Relaxed point defects in SrCa2Ti2O7 (Cmc21)

Each is one defect in a periodic cell, named by the atoms that it adds and removes. Nearby atoms may have rearranged, and its site needn't be the most stable one. Unless it was free, the lattice is the bulk crystal's, which may come from another functional.

O in place of one Sr atom (Ca16O57Sr7Ti16, charge -2), loosely relaxed in r2SCAN:
96
Lattice="0 11.0458 0 -9.7035 2.7615 -5.4715 -9.7035 -2.7615 5.4715" pbc="T T T"
O -11.476 11.028 -4.154
O -11.861 2.729 -4.064
O -7.62 2.774 -4.101
O -11.505 5.518 -4.149
O -7.922 5.531 -4.125
O -11.86 8.253 -4.07
O -7.56 8.283 -4.095
O -7.946 11.061 -4.116
O -13.594 4.508 -2.877
O -9.744 3.934 -2.809
O -5.839 4.449 -2.791
O -13.595 9.963 -2.842
O -5.811 9.975 -2.829
Ca -13.329 12.305 -2.782
Sr -9.711 12.43 -2.818
Ti -7.817 4.137 -2.676
Ca -6.089 6.804 -2.688
Sr -9.706 6.884 -2.708
O -9.714 9.453 -2.727
Ti -11.697 9.675 -2.706
Ti -7.694 9.686 -2.692
Ca -6.109 12.341 -2.721
Ti -11.708 4.136 -2.647
Ca -13.326 6.839 -2.643
O -7.497 2.754 -1.42
O -11.583 5.608 -1.435
O -7.88 5.58 -1.421
O -7.545 8.32 -1.365
O -11.558 11.099 -1.424
O -7.859 11.051 -1.376
O -12.064 2.804 -1.344
O -11.864 8.347 -1.332
O -9.818 1.435 -0.308
O -5.801 1.062 -0.079
O -3.904 3.893 -0.09
Ca -6.139 4.293 -0.116
O -5.811 6.649 -0.109
O -13.669 0.986 -0.04
Ti -11.871 1.401 0.026
Sr -0.016 1.424 0.001
Ti -7.686 1.466 0.039
O -15.5 3.853 -0.029
Ti -17.403 4.175 0.038
Ti -1.995 4.159 0.049
O -13.573 6.667 0.038
Ti -11.625 6.878 0.03
Ti -7.724 6.895 0.007
Ca -15.8 7.034 0.003
Ca -3.585 7.018 -0.007
O -9.696 7.191 -0.022
O -15.545 9.402 0.026
O -3.896 9.36 0.011
Ti -17.436 9.67 0
Sr -9.71 9.721 -0.002
Ti -2.001 9.684 -0.003
Ca -15.856 1.486 0.147
Ca -3.623 1.517 0.134
Ca -13.268 4.31 0.138
Ca -13.32 9.693 0.092
Ca -6.114 9.794 0.055
O -9.264 2.453 0.581
O -11.492 0.008 1.324
O -7.967 0.079 1.362
O -11.953 2.693 1.422
O -11.511 5.547 1.372
O -7.762 5.575 1.406
O -11.807 8.275 1.399
O -7.582 8.303 1.359
O -7.064 2.827 1.455
O -13.594 -1.057 2.611
O -5.833 -1.06 2.593
Ti -11.587 4.13 2.716
Ti -7.633 4.131 2.697
O -13.571 4.443 2.698
Ca -13.293 6.776 2.73
Sr -9.683 6.86 2.7
Ti -11.719 -1.377 2.755
Ti -7.728 -1.37 2.75
Ca -6.063 1.267 2.846
Sr -9.724 1.373 2.816
O -9.672 3.949 2.825
Ca -6.105 6.85 2.798
O -9.707 9.457 2.751
Ca -13.33 1.304 2.858
O -5.792 4.572 3.037
O -11.528 0.028 4.073
O -7.879 0.01 4.098
O -11.821 2.809 4.13
O -7.574 2.772 4.118
O -11.509 5.566 4.067
O -7.955 5.586 4.112
O -11.928 8.343 4.134
O -7.52 8.338 4.108
O -9.734 7.184 5.432
O -9.708 1.604 5.463
Sr -9.689 4.158 5.459

O in place of one Sr atom (Ca16O57Sr7Ti16, charge -4), loosely relaxed in r2SCAN:
96
Lattice="0 11.0458 0 -9.7035 2.7615 -5.4715 -9.7035 -2.7615 5.4715" pbc="T T T"
Sr -9.701 9.713 -5.448
O -7.611 2.849 -4.151
O -11.539 5.516 -4.156
O -7.601 8.381 -4.238
O -11.827 2.751 -4.061
O -7.922 5.614 -4.082
O -11.901 8.23 -4.076
O -11.477 11.034 -4.133
O -7.968 11.132 -4.044
O -13.646 9.955 -2.945
O -9.73 3.955 -2.842
O -13.57 4.408 -2.812
O -5.837 9.916 -2.752
Ca -13.323 12.303 -2.786
Sr -9.715 1.383 -2.69
Ti -11.684 4.136 -2.657
Ti -7.811 4.133 -2.72
O -5.857 4.468 -2.729
Ca -13.364 6.774 -2.685
Ca -6.131 6.833 -2.745
Sr -9.737 6.889 -2.706
O -9.782 9.44 -2.731
Ti -11.746 9.653 -2.708
Ti -7.735 9.711 -2.697
Ca -6.128 12.31 -2.663
O -7.636 8.246 -1.467
O -7.569 2.749 -1.42
O -11.937 2.765 -1.361
O -11.566 5.603 -1.44
O -7.926 5.56 -1.396
O -11.718 11.045 -1.411
O -7.927 10.974 -1.359
O -11.951 8.32 -1.339
O -5.809 0.974 -0.309
Ca -6.068 4.367 -0.265
O -9.792 1.307 -0.189
O -5.825 6.705 -0.175
O -15.537 3.874 -0.072
O -3.895 3.86 -0.145
Ca -15.821 7.018 -0.136
Ca -6.149 9.797 -0.056
Ti -11.606 1.432 0.012
Sr -0.045 1.393 -0.001
Ca -15.83 1.488 0.031
Ti -17.469 4.179 0.003
Ti -2.046 4.156 0.005
O -13.599 6.566 0.034
Ti -11.685 6.872 0.031
Ti -7.77 6.885 -0.029
Ca -3.613 7.068 0.047
O -9.721 7.203 -0.002
Ti -17.431 9.637 -0.026
Ti -2.028 9.699 0.014
Sr -9.697 9.754 0.017
Ca -3.702 1.509 0.139
O -15.532 9.41 0.058
Ca -13.314 9.844 0.109
O -13.627 1.142 0.163
Ti -7.638 1.636 0.183
Ca -13.269 4.203 0.151
O -3.939 9.421 0.178
O -8.634 2.896 1.227
O -11.497 -0.038 1.349
O -6.382 2.784 1.336
O -7.563 8.37 1.287
O -7.827 0.141 1.446
O -11.755 2.706 1.443
O -11.519 5.565 1.38
O -7.741 5.593 1.404
O -11.888 8.267 1.392
Ti -7.634 3.941 2.464
O -13.614 -1.04 2.632
O -13.626 4.4 2.564
Ca -13.333 1.326 2.664
Ti -11.598 4.136 2.738
Ca -13.32 6.746 2.659
Sr -9.677 6.786 2.721
O -9.708 9.416 2.716
Ti -7.739 9.651 2.745
Ti -11.747 -1.376 2.751
O -5.826 -1.122 2.836
Sr -9.741 1.394 2.769
Ca -6.135 6.777 2.768
Ca -6.03 1.192 2.937
O -9.781 4.126 3.004
O -5.783 4.548 3.026
O -7.62 2.662 3.939
O -11.504 0.029 4.057
O -11.898 2.833 4.145
O -11.703 5.612 4.088
O -7.573 8.248 4.05
O -7.952 -0.073 4.161
O -7.913 5.53 4.176
O -11.964 8.357 4.156
O -9.727 1.627 5.439
O -9.76 7.147 5.409

O in place of one Sr atom (Ca16O57Sr7Ti16, charge -1, atomic moments summing to 0.8 μB), loosely relaxed in r2SCAN:
96
Lattice="0 11.0458 0 -9.7035 2.7615 -5.4715 -9.7035 -2.7615 5.4715" pbc="T T T"
Sr -9.717 4.178 -5.46
O -11.829 2.737 -4.072
O -7.634 2.778 -4.098
O -11.492 5.523 -4.136
O -7.926 5.539 -4.101
O -11.846 8.268 -4.076
O -7.558 8.303 -4.098
O -11.466 11.032 -4.146
O -7.946 11.064 -4.102
O -13.592 4.505 -2.9
O -9.742 3.918 -2.76
O -5.846 4.454 -2.768
O -13.589 9.967 -2.823
O -5.824 9.976 -2.756
Ca -13.337 12.311 -2.846
Ca -6.091 12.348 -2.809
Sr -9.708 12.416 -2.833
Ti -7.813 4.138 -2.671
Ca -13.321 6.839 -2.672
Ca -6.088 6.811 -2.687
Sr -9.717 6.885 -2.697
O -9.716 9.465 -2.715
Ti -11.696 9.682 -2.702
Ti -7.708 9.69 -2.693
Ti -11.715 4.131 -2.642
O -7.45 2.739 -1.397
O -11.61 5.596 -1.42
O -7.881 5.569 -1.401
O -7.577 8.304 -1.377
O -11.549 11.118 -1.403
O -12.118 2.788 -1.345
O -11.858 8.339 -1.338
O -7.897 11.069 -1.34
O -9.892 1.613 -0.269
O -5.733 0.979 -0.094
O -3.897 3.891 -0.072
Ca -6.122 4.339 -0.104
O -5.814 6.7 -0.088
O -13.745 0.933 0
Ti -11.995 1.386 0.023
Ti -7.496 1.421 0.022
O -15.506 3.862 -0.026
Ti -17.416 4.183 0.044
Ti -11.634 6.877 0.028
Ti -7.752 6.89 0.004
Ca -15.811 7.023 -0.004
Ca -3.568 7.01 -0.019
O -9.703 7.171 -0.017
O -3.871 9.345 0.028
Ti -17.436 9.668 -0.014
Sr -9.711 9.697 -0.002
Ca -6.088 9.687 0.023
Ti -1.985 9.678 -0.014
Ca -15.897 1.501 0.147
Ca -3.568 1.511 0.131
Ti -1.988 4.167 0.053
Ca -13.278 4.332 0.148
O -13.581 6.695 0.075
O -15.555 9.38 0.067
Ca -13.331 9.642 0.081
O -9.283 2.552 0.435
O -11.462 0.031 1.311
O -7.613 8.318 1.346
O -7.996 0.138 1.363
O -11.978 2.689 1.415
O -7.05 2.799 1.447
O -11.515 5.546 1.375
O -7.764 5.568 1.404
O -11.784 8.281 1.395
O -13.575 -1.054 2.6
O -5.846 -1.058 2.561
Ti -11.704 -1.377 2.745
Ti -7.729 -1.367 2.746
Ti -11.594 4.128 2.708
Ti -7.627 4.126 2.697
O -13.567 4.453 2.709
Ca -13.293 6.792 2.731
Sr -9.681 6.859 2.693
Sr -9.729 1.378 2.832
O -9.667 3.934 2.8
Ca -6.104 6.852 2.763
O -9.701 9.473 2.753
Ca -13.34 1.305 2.877
Ca -6.056 1.263 2.894
O -5.788 4.568 3.017
O -11.531 0.022 4.084
O -7.872 -0.002 4.113
O -11.811 2.797 4.124
O -7.58 2.761 4.111
O -11.495 5.556 4.069
O -7.95 5.565 4.116
O -11.912 8.337 4.124
O -7.509 8.325 4.095
O -9.721 7.169 5.429
O -9.699 1.599 5.463
Sr -9.691 4.153 5.458

O in place of one Sr atom (Ca16O57Sr7Ti16, charge -3, atomic moments summing to 0.9 μB), loosely relaxed in r2SCAN:
96
Lattice="0 11.0458 0 -9.7035 2.7615 -5.4715 -9.7035 -2.7615 5.4715" pbc="T T T"
Sr -9.717 9.702 -5.445
O -7.618 2.849 -4.171
O -11.532 5.518 -4.155
O -7.601 8.379 -4.219
O -11.834 2.755 -4.075
O -7.919 5.61 -4.075
O -11.889 8.24 -4.08
O -11.48 11.039 -4.127
O -7.958 11.13 -4.044
O -13.595 4.424 -2.852
O -13.635 9.953 -2.921
O -9.738 3.957 -2.843
Ca -13.317 12.305 -2.794
Sr -9.725 1.39 -2.695
Ti -11.701 4.141 -2.672
Ti -7.821 4.134 -2.726
O -5.86 4.455 -2.719
Ca -13.362 6.791 -2.688
Ca -6.126 6.822 -2.745
Sr -9.745 6.882 -2.704
O -9.77 9.444 -2.732
Ti -11.737 9.655 -2.708
Ti -7.742 9.7 -2.706
O -5.84 9.918 -2.749
Ca -6.118 12.318 -2.713
O -7.575 2.719 -1.45
O -7.631 8.247 -1.462
O -11.946 2.764 -1.372
O -7.928 5.547 -1.385
O -11.592 5.598 -1.441
O -11.684 11.053 -1.405
O -11.939 8.321 -1.341
O -7.934 10.982 -1.343
O -5.821 0.967 -0.32
Ca -6.105 4.356 -0.26
O -9.761 1.342 -0.155
O -5.828 6.699 -0.164
O -15.537 3.875 -0.065
O -3.917 3.859 -0.08
Ca -15.812 7.024 -0.081
Ca -6.137 9.756 -0.085
Ti -11.615 1.435 0.01
Sr -0.045 1.397 -0.005
Ca -15.822 1.488 0.019
Ti -17.473 4.174 0.011
Ti -2.053 4.153 0.009
Ti -11.682 6.871 0.029
Ti -7.775 6.886 -0.029
Ca -3.609 7.054 0.049
O -9.72 7.198 -0.004
Ti -17.441 9.649 -0.021
Sr -9.708 9.739 0.017
Ti -2.023 9.693 0.011
Ti -7.651 1.521 0.079
Ca -3.684 1.492 0.108
Ca -13.267 4.212 0.142
O -13.6 6.58 0.054
O -15.538 9.42 0.054
Ca -13.307 9.838 0.098
O -13.607 1.147 0.166
O -3.933 9.411 0.158
O -8.495 2.932 1.2
O -11.487 -0.03 1.347
O -6.524 2.779 1.348
O -7.56 8.38 1.282
O -7.819 0.132 1.442
O -11.741 2.713 1.435
O -11.517 5.565 1.386
O -7.747 5.622 1.435
O -11.872 8.273 1.388
O -13.609 -1.044 2.626
Ti -7.652 4.057 2.6
O -13.608 4.389 2.569
Ti -11.742 -1.372 2.743
Ca -13.331 1.326 2.659
Ti -11.607 4.137 2.734
Ca -13.314 6.752 2.662
Sr -9.693 6.815 2.723
O -9.707 9.433 2.719
Ti -7.739 9.648 2.741
Sr -9.729 1.397 2.766
Ca -6.124 6.822 2.761
O -5.824 -1.136 2.865
Ca -6.054 1.184 2.946
O -9.751 4.096 2.971
O -5.806 4.557 3.047
O -7.62 2.675 3.965
O -7.593 8.233 4.039
O -11.521 0.031 4.061
O -11.895 2.821 4.138
O -11.676 5.593 4.091
O -11.95 8.344 4.14
O -7.948 -0.063 4.156
O -7.923 5.502 4.172
O -9.727 1.62 5.442
O -9.755 7.139 5.415

O in place of one Sr atom (Ca16O57Sr7Ti16, charge +1, atomic moments summing to 0.9 μB), loosely relaxed in r2SCAN:
96
Lattice="0 11.0458 0 -9.7035 2.7615 -5.4715 -9.7035 -2.7615 5.4715" pbc="T T T"
Sr -9.703 4.16 -5.443
O -9.705 7.051 -5.449
Sr -9.703 9.639 -5.377
O -11.818 2.783 -4.134
O -7.591 2.786 -4.141
O -11.555 5.559 -4.086
O -7.861 5.559 -4.089
O -11.839 8.325 -4.127
O -7.574 8.325 -4.133
O -11.463 11.081 -4.073
O -7.95 11.084 -4.072
O -9.7 3.974 -2.811
O -5.82 4.424 -2.773
Ca -13.3 12.343 -2.829
Ca -6.104 12.338 -2.841
Sr -9.699 1.429 -2.715
Ti -11.643 4.113 -2.68
Ti -7.753 4.109 -2.689
O -13.584 4.421 -2.741
Ca -13.239 6.812 -2.682
Sr -9.702 6.843 -2.666
Ca -6.169 6.811 -2.727
O -9.699 9.424 -2.747
Ti -11.649 9.694 -2.665
Ti -7.753 9.695 -2.672
O -13.529 9.989 -2.676
O -5.87 9.987 -2.711
O -11.906 2.71 -1.399
O -7.487 2.711 -1.403
O -11.574 5.556 -1.389
O -7.805 5.561 -1.391
O -11.78 8.286 -1.371
O -7.599 8.281 -1.377
O -11.362 11.098 -1.304
O -8.028 11.093 -1.305
O -13.703 0.904 -0.198
O -5.698 0.902 -0.177
O -15.515 3.939 -0.073
O -3.893 3.937 -0.098
Ca -13.288 4.342 -0.149
Ca -6.117 4.348 -0.136
Ti -11.988 1.38 0.025
Ti -7.414 1.381 0.027
Ti -17.433 4.166 0.043
O -13.587 6.736 0.006
Ti -11.644 6.861 0.029
Ti -7.762 6.863 0.022
Ca -15.817 6.991 0.043
Ca -3.588 6.995 0.044
O -9.701 7.091 0.033
O -15.587 9.324 -0.009
O -3.818 9.327 -0.035
Ti -17.459 9.639 -0.017
Ca -13.353 9.59 -0.012
Ca -6.052 9.59 -0.001
Ti -1.94 9.644 -0.011
Ca -15.864 1.497 0.095
Ca -3.536 1.497 0.094
Ti -1.983 4.166 0.052
O -5.815 6.737 0.092
Sr -9.704 9.642 0.056
O -9.703 2.17 0.341
O -9.707 3.495 0.651
O -11.755 8.325 1.336
O -7.667 8.337 1.328
O -11.486 0.13 1.383
O -7.925 0.134 1.382
O -12.323 2.778 1.353
O -7.089 2.78 1.35
O -11.69 5.558 1.444
O -7.747 5.558 1.447
O -9.71 3.675 2.006
O -13.58 -1.133 2.583
O -5.825 -1.139 2.566
Ti -11.961 4.145 2.716
Ti -7.453 4.152 2.712
Ca -13.345 6.912 2.746
Sr -9.704 6.87 2.712
Ca -6.054 6.92 2.697
O -9.704 9.526 2.748
Ti -11.696 9.644 2.741
Ti -7.713 9.642 2.737
Ca -13.32 1.211 2.883
Sr -9.703 1.225 2.885
Ca -6.088 1.209 2.878
O -13.691 4.53 3.037
O -5.722 4.544 3.01
O -11.683 2.742 4.017
O -7.719 2.738 4.013
O -7.545 8.248 4.047
O -11.564 -0.052 4.144
O -7.836 -0.055 4.144
O -11.366 5.431 4.094
O -8.042 5.426 4.102
O -11.854 8.258 4.057
O -9.703 7.158 5.437

O in place of one Ca atom (Ca15O57Sr8Ti16, charge +2), loosely relaxed in r2SCAN:
96
Lattice="0 11.0458 0 -9.7035 2.7615 -5.4715 -9.7035 -2.7615 5.4715" pbc="T T T"
Sr -9.712 9.733 -5.452
O -11.789 2.754 -4.099
O -11.438 5.527 -4.116
O -7.393 8.233 -4.125
O -11.803 8.265 -4.073
O -7.857 11.023 -4.103
O -11.496 11.058 -4.09
O -7.633 2.707 -4.048
O -7.902 5.572 -4.036
O -13.602 9.948 -2.901
Ti -7.662 4.132 -2.761
O -13.569 4.42 -2.833
Ca -13.317 12.349 -2.788
Sr -9.654 12.408 -2.773
O -9.709 3.934 -2.703
Ti -11.657 4.143 -2.725
Ca -13.322 6.786 -2.699
Sr -9.713 6.9 -2.685
O -9.726 9.5 -2.716
Ti -7.683 9.649 -2.736
Ti -11.735 9.652 -2.716
Ca -6.106 12.325 -2.704
Ca -6.114 6.794 -2.609
O -5.819 9.958 -2.643
O -5.832 4.432 -2.481
O -11.539 5.529 -1.372
O -7.631 8.259 -1.391
O -7.903 11.037 -1.356
O -7.594 2.739 -1.346
O -11.894 2.772 -1.345
O -17.023 5.431 -1.338
O -7.94 5.5 -1.325
O -11.904 8.322 -1.332
O -11.748 11.096 -1.322
O -14.055 1.326 -0.153
O -15.52 9.358 -0.051
O -5.798 1.069 0.024
Sr -19.337 1.353 0
Ti -11.513 1.441 -0.004
Ti -7.624 1.363 0.004
O -9.734 1.583 -0.021
O -15.271 3.285 -0.049
Ti -17.552 4.099 0.011
Ti -2.059 4.135 0.037
Sr -9.647 4.184 0.021
Ca -13.165 4.282 0.049
Ca -6.126 4.254 0.027
O -19.339 4.41 -0.023
O -13.611 6.57 -0.001
O -5.85 6.666 -0.026
Ti -11.717 6.926 0.042
Ti -7.746 6.902 0.026
Ca -15.824 7.031 0.016
O -9.754 7.107 -0.022
O -3.863 9.391 -0.009
Ti -17.346 9.724 -0.007
Sr -9.685 9.661 0.021
Ca -6.109 9.706 0.009
Ti -1.969 9.671 0.017
Ca -3.577 1.45 0.06
O -3.887 3.837 0.06
Ca -3.607 7.018 0.073
Ca -13.322 9.769 0.094
O -15.227 1.901 0.229
O -11.671 0.047 1.325
O -7.665 8.3 1.331
O -7.953 0.022 1.363
O -11.91 2.724 1.367
O -7.587 2.752 1.371
O -11.485 5.503 1.368
O -7.923 5.535 1.406
O -11.889 8.273 1.389
O -5.85 -1.131 2.491
O -13.611 -1.075 2.728
Ca -6.085 1.232 2.66
Sr -9.707 1.326 2.747
O -13.591 4.422 2.686
O -5.819 4.464 2.662
Ca -6.112 6.817 2.717
O -9.774 9.517 2.691
Ti -11.702 -1.386 2.774
Ti -7.662 -1.38 2.768
Ca -13.318 1.283 2.815
O -9.7 3.866 2.781
Ti -11.697 4.131 2.782
Ti -7.672 4.109 2.778
Ca -13.312 6.785 2.791
Sr -9.687 6.905 2.758
O -7.676 8.208 4.018
O -11.52 0.028 4.111
O -7.918 0.017 4.077
O -11.88 2.766 4.139
O -7.887 5.447 4.142
O -11.518 5.516 4.099
O -11.837 8.299 4.116
O -9.701 7.064 5.464

O in place of one Ca atom (Ca15O57Sr8Ti16, charge -2), loosely relaxed in r2SCAN:
96
Lattice="0 11.0458 0 -9.7035 2.7615 -5.4715 -9.7035 -2.7615 5.4715" pbc="T T T"
O -11.467 5.408 -4.192
O -11.51 10.971 -4.194
O -7.821 5.541 -4.061
O -7.682 8.246 -4.051
O -7.927 11.008 -4.145
O -11.899 2.648 -4.003
O -7.564 2.664 -4.007
O -11.8 8.195 -4.002
O -13.61 9.937 -2.865
O -9.714 3.907 -2.757
Ti -7.638 4.111 -2.753
O -13.586 4.432 -2.834
Sr -9.708 6.898 -2.772
O -5.837 9.919 -2.781
Sr -9.67 12.406 -2.784
Ti -11.666 4.138 -2.706
Ca -13.337 6.787 -2.703
O -9.735 9.464 -2.707
Ti -11.703 9.646 -2.695
Ti -7.735 9.653 -2.746
Ca -6.104 12.28 -2.658
Ca -6.127 6.799 -2.613
Ca -13.345 12.316 -2.644
O -5.857 4.447 -2.352
O -11.493 5.618 -1.47
O -11.5 11.128 -1.468
O -8.005 5.56 -1.368
O -7.909 11.058 -1.399
O -7.627 2.776 -1.315
O -7.581 8.311 -1.341
O -11.871 8.392 -1.27
O -11.867 2.874 -1.25
O -13.518 0.936 -0.296
O -15.594 4.383 -0.184
O -5.806 1.061 -0.121
O -13.587 6.649 -0.061
O -5.845 6.635 -0.052
O -15.55 9.252 -0.108
O -3.892 9.333 -0.117
Sr -19.305 1.401 -0.009
Ti -11.565 1.39 0.005
Ti -7.664 1.375 0.027
O -9.701 1.588 -0.04
Ti -17.391 4.088 0.02
Ti -2.021 4.13 0.025
Sr -9.702 4.165 -0.031
Ca -6.12 4.258 0.005
O -0.04 4.281 -0.001
Ca -15.824 6.852 -0.01
Ti -11.742 6.879 0.033
Ti -7.766 6.899 0.011
Sr -0.006 6.871 0.001
O -9.723 7.133 0.033
Ti -17.342 9.684 0.001
Sr -9.696 9.665 0.006
Ca -6.107 9.724 0.042
Ti -1.971 9.669 0.038
O -0.038 9.92 0.007
Ca -3.603 1.477 0.142
Ca -13.411 4.119 0.143
Ca -3.626 6.998 0.11
Ca -13.355 9.693 0.125
O -3.905 3.852 0.203
O -14.27 1.897 0.504
O -11.515 -0.065 1.279
O -7.947 -0.008 1.332
O -11.547 5.437 1.273
O -7.513 2.718 1.399
O -7.885 5.505 1.36
O -7.603 8.275 1.386
O -11.785 2.646 1.458
O -11.86 8.184 1.474
O -5.825 -1.051 2.487
O -13.632 -1.078 2.558
Ca -13.417 1.3 2.627
O -13.611 4.389 2.635
O -9.751 3.935 2.658
Sr -9.698 6.931 2.741
Ti -11.705 -1.385 2.769
Ti -7.624 -1.386 2.788
Sr -9.716 1.35 2.757
Ti -11.691 4.118 2.76
Ti -7.761 4.129 2.78
Ca -13.321 6.774 2.844
Ca -6.118 6.76 2.774
O -9.754 9.5 2.77
Ca -6.095 1.314 2.856
O -5.864 4.381 2.872
O -11.636 0.087 4.028
O -11.494 5.582 4.008
O -7.883 0.053 4.051
O -7.806 2.799 4.106
O -7.997 5.532 4.082
O -7.623 8.239 4.052
O -11.891 2.841 4.203
O -11.907 8.382 4.19

O in place of one Ca atom (Ca15O57Sr8Ti16, charge -4), loosely relaxed in r2SCAN:
96
Lattice="0 11.0458 0 -9.7035 2.7615 -5.4715 -9.7035 -2.7615 5.4715" pbc="T T T"
Sr -9.559 4.144 -5.384
O -7.862 2.692 -4.178
O -11.528 5.399 -4.244
O -7.846 8.289 -4.18
O -11.517 10.917 -4.231
O -8.023 11.028 -4.063
O -11.92 2.607 -3.959
O -7.626 5.522 -4.037
O -11.79 8.175 -3.966
Ti -6.87 4.008 -2.961
Ca -6.054 7.116 -2.872
O -5.898 9.738 -2.905
Sr -9.652 1.503 -2.765
O -13.677 4.422 -2.844
Sr -9.616 6.737 -2.776
Ca -13.359 6.768 -2.795
Ti -7.853 9.633 -2.763
O -13.613 10.016 -2.832
Ca -6.096 12.124 -2.775
O -9.851 4.024 -2.73
Ti -11.679 4.153 -2.709
Ca -13.38 1.333 -2.592
O -9.768 9.367 -2.608
Ti -11.744 9.69 -2.643
O -5.577 5.073 -2.107
O -7.319 2.764 -1.512
O -11.669 5.708 -1.501
O -11.436 11.206 -1.535
O -7.536 8.253 -1.416
O -7.868 11.01 -1.375
O -11.83 2.959 -1.233
O -7.923 5.523 -1.23
O -12.036 8.52 -1.154
O -13.504 1.192 -0.28
O -9.755 7.16 -0.187
O -3.889 9.358 -0.21
O -9.649 1.643 -0.105
Sr -9.645 4.161 -0.087
Ti -7.798 6.902 -0.054
O -5.808 0.98 0.027
Ti -11.722 1.431 -0.007
Ti -7.676 1.417 -0.026
Ti -17.311 4.046 -0.012
Ti -2.027 4.15 0.034
Sr -0.043 6.829 0.004
Ca -15.834 6.856 0.01
Ti -11.714 6.988 0.016
O -15.643 9.189 -0.01
Ti -17.44 9.675 -0.002
Sr -9.747 9.715 0.02
Ca -6.135 9.667 0.03
Ti -1.987 9.664 0.04
Ca -3.621 1.475 0.123
Ca -13.27 4.315 0.081
O -15.497 4.351 0.085
Ca -6.12 4.405 0.051
Ca -3.647 7.023 0.099
O -3.934 3.895 0.23
O -13.569 6.683 0.212
O -5.877 6.816 0.294
Ca -13.602 10.003 0.275
O -7.513 2.866 1.233
O -11.384 5.419 1.215
O -11.625 -0.078 1.272
O -7.86 8.437 1.287
O -7.971 0.137 1.398
O -11.849 2.655 1.459
O -7.978 5.612 1.466
O -11.56 8.142 1.536
O -15.154 0.355 1.844
O -5.857 -1.158 2.408
Ca -6.153 1.256 2.627
O -13.523 4.514 2.556
Ca -13.385 1.417 2.743
O -9.725 3.839 2.695
Ti -11.667 4.207 2.72
Ca -6.12 6.805 2.682
Ca -13.329 6.917 2.747
O -13.557 9.381 2.653
Ti -7.684 9.633 2.748
Ti -11.695 -1.404 2.81
Sr -9.737 1.322 2.761
Ti -7.769 4.139 2.772
O -5.857 4.459 2.805
Sr -9.689 6.955 2.758
O -9.731 -1.389 2.886
O -7.638 8.134 3.945
O -11.817 0.135 3.971
O -7.642 2.648 3.978
O -11.481 5.621 3.961
O -7.744 -0.026 4.115
O -11.891 2.886 4.228
O -8.027 5.378 4.17
O -11.737 8.443 4.309
O -9.752 1.403 5.4
O -9.771 7.064 5.426

O in place of one Ca atom (Ca15O57Sr8Ti16, charge +1, atomic moments summing to 0.9 μB), loosely relaxed in r2SCAN:
96
Lattice="0 11.0458 0 -9.7035 2.7615 -5.4715 -9.7035 -2.7615 5.4715" pbc="T T T"
Sr -9.709 9.742 -5.451
O -11.804 2.75 -4.096
O -11.432 5.526 -4.118
O -7.375 8.224 -4.119
O -11.814 8.263 -4.068
O -7.861 11.016 -4.103
O -11.488 11.054 -4.094
O -7.612 2.706 -4.046
O -7.894 5.572 -4.04
O -13.602 9.955 -2.887
Ti -7.647 4.133 -2.754
O -13.571 4.431 -2.84
Ca -13.315 12.346 -2.812
Sr -9.647 12.414 -2.788
O -9.713 3.921 -2.708
Ti -11.645 4.14 -2.726
Ca -13.322 6.782 -2.688
Sr -9.709 6.894 -2.674
O -9.724 9.479 -2.717
Ti -7.684 9.648 -2.734
Ti -11.724 9.656 -2.719
Ca -6.104 12.325 -2.708
Ca -6.111 6.791 -2.588
O -5.82 9.967 -2.631
O -5.824 4.434 -2.483
O -11.534 5.534 -1.374
O -7.621 8.26 -1.384
O -7.917 11.039 -1.356
O -7.594 2.74 -1.342
O -11.915 2.773 -1.339
O -17.02 5.434 -1.331
O -7.948 5.51 -1.324
O -11.913 8.324 -1.327
O -11.732 11.103 -1.328
O -14.1 1.296 -0.185
O -15.264 3.261 -0.082
O -5.798 1.064 0.017
Sr -19.333 1.349 0.009
Ti -11.514 1.442 0
Ti -7.625 1.364 0.003
O -9.739 1.598 -0.009
Ti -17.557 4.103 0.012
Ti -2.06 4.134 0.043
Sr -9.646 4.196 0.011
Ca -13.161 4.294 0.047
Ca -6.12 4.257 0.023
O -19.34 4.423 -0.015
O -13.615 6.566 0.001
O -5.844 6.658 -0.016
Ti -11.705 6.929 0.042
Ti -7.746 6.902 0.023
Ca -15.823 7.034 0.019
O -9.759 7.123 -0.002
O -15.512 9.346 -0.036
O -3.864 9.382 -0.007
Ti -17.34 9.727 -0.006
Sr -9.68 9.655 0.019
Ca -6.104 9.704 0.002
Ti -1.957 9.674 0.02
Ca -3.579 1.44 0.069
O -15.264 1.883 0.145
O -3.885 3.827 0.058
Ca -3.606 7.029 0.075
Ca -13.319 9.756 0.087
O -11.684 0.047 1.316
O -7.653 8.302 1.335
O -7.957 0.03 1.362
O -11.946 2.714 1.371
O -7.575 2.754 1.369
O -11.488 5.495 1.367
O -7.928 5.534 1.408
O -11.907 8.271 1.396
O -5.846 -1.115 2.485
O -13.615 -1.068 2.741
Ca -6.081 1.242 2.655
Sr -9.711 1.325 2.743
O -13.594 4.43 2.706
O -5.818 4.469 2.667
Ca -6.108 6.815 2.711
O -9.778 9.515 2.687
Ti -11.704 -1.388 2.777
Ti -7.659 -1.38 2.764
Ca -13.318 1.278 2.839
O -9.703 3.85 2.773
Ti -11.693 4.129 2.781
Ti -7.677 4.114 2.779
Ca -13.317 6.784 2.803
Sr -9.683 6.912 2.758
O -7.65 8.213 4.018
O -11.511 0.033 4.113
O -7.932 0.019 4.077
O -11.883 2.767 4.148
O -11.507 5.517 4.093
O -7.889 5.452 4.14
O -11.848 8.302 4.116
O -9.701 7.083 5.463
